Relaxed structures from a DFT study of the reaction O-H* + SiHCl3 → O-SiHCl2* + HCl (first ligand exchange) on α-cristobalite SiO2(101) with 4.9 single silanols per nm²

They can include metastable forms and reference structures, such as a clean host or a free molecule. Learned potentials proposed many of the starting structures, and made any amorphous part.

A slab (Cl2H16O64Si33), relaxed in r2SCAN+rVV10 with the first 40 atoms held:
115
Lattice="12.8567 0 0 -2.0524 12.6918 0 0 0 25" pbc="T T F"
H 7.08 2.814 6
H 3.353 5.987 6
H -0.375 9.16 6
H 8.755 12.333 6
H 1.73 0.184 6.474
H 10.859 3.357 6.474
H 7.132 6.53 6.474
H 3.405 9.703 6.474
O 5.86 1.102 7.332
O 2.133 4.275 7.332
O 11.262 7.448 7.332
O 7.535 10.621 7.332
Si 6.589 2.542 7.355
Si 2.862 5.715 7.355
Si -0.866 8.888 7.355
Si 8.264 12.061 7.355
Si 2.254 0.294 7.843
O 9.266 0.518 7.774
Si 11.383 3.467 7.843
O 5.539 3.691 7.774
Si 7.656 6.64 7.843
O 1.812 6.864 7.774
Si 3.929 9.813 7.843
O 10.942 10.037 7.774
O 0 2.816 7.898
O 9.129 5.989 7.898
O 5.402 9.162 7.898
O 1.675 12.335 7.898
Si 5.232 0.017 8.345
O 2.383 1.84 8.29
Si 1.505 3.19 8.345
O 11.512 5.013 8.29
Si 10.634 6.363 8.345
O 7.785 8.186 8.29
Si 6.907 9.536 8.345
O 4.058 11.358 8.29
O 7.806 2.577 8.414
O 4.078 5.75 8.414
O 0.351 8.923 8.414
O 9.48 12.096 8.414
Si 9.108 1.721 8.849
O 10.408 2.677 8.864
Si 5.376 4.891 8.851
O 6.679 5.847 8.864
Si 1.651 8.067 8.85
O 2.954 9.022 8.865
Si 10.776 11.236 8.85
O -0.774 12.188 8.865
O 5.268 0.639 9.835
O 1.516 3.833 9.824
O 10.679 7.002 9.823
O 6.918 10.167 9.831
O 8.93 1.151 10.349
O 5.172 4.309 10.343
O 10.551 10.646 10.336
O 1.464 7.503 10.352
Si 4.632 0.4 11.295
O 0.172 2.138 11.295
Si 0.901 3.583 11.295
O 9.221 5.353 11.252
Si 10.035 6.753 11.276
O 5.524 8.502 11.309
Si 6.308 9.917 11.299
O 1.8 11.674 11.289
O 3.621 1.602 11.646
O 9.021 7.963 11.611
O -0.135 4.764 11.661
O 5.29 11.118 11.669
Si 11.101 10.821 11.847
Si 9.467 1.364 11.863
Si 5.712 4.486 11.859
Si 1.974 7.677 11.876
O 7.183 3.848 12.017
O -0.284 10.164 11.972
O 10.927 0.717 12.064
O 3.448 7.048 12.069
O 5.85 6.051 12.247
O -1.609 12.379 12.236
O 9.581 2.923 12.258
O 2.101 9.236 12.309
Si 1.225 10.595 12.346
O 5.809 0.413 12.412
Si 12.47 1.069 12.384
O 2.103 3.633 12.374
Si 8.708 4.276 12.35
O 11.195 6.746 12.396
Si 4.989 7.407 12.38
O 7.496 9.95 12.392
O 8.42 0.596 12.829
Si 3.393 2.751 12.771
O 4.693 3.713 12.847
Si -0.332 5.909 12.801
O 0.942 6.905 12.841
Si 8.806 9.076 12.768
Si 5.106 12.295 12.756
O 10.098 10.043 12.852
O 8.932 4.86 13.849
O 1.35 11.327 13.797
O -0.262 1.669 13.881
O 5.26 7.954 13.891
H 8.741 5.786 14.032
H 0.622 1.863 14.216
O 3.021 2.075 14.2
O 8.55 8.329 14.192
O 4.947 11.606 14.221
O -0.471 5.291 14.284
H 4.606 8.52 14.313
H 3.491 1.273 14.454
H 11.603 4.764 14.471
H 7.624 8.302 14.462
H 1.251 10.79 14.587
Si 4.45 11.561 15.736
Cl 3.384 9.819 16.012
Cl 5.29 0.445 16.183
H 5.572 11.542 16.675
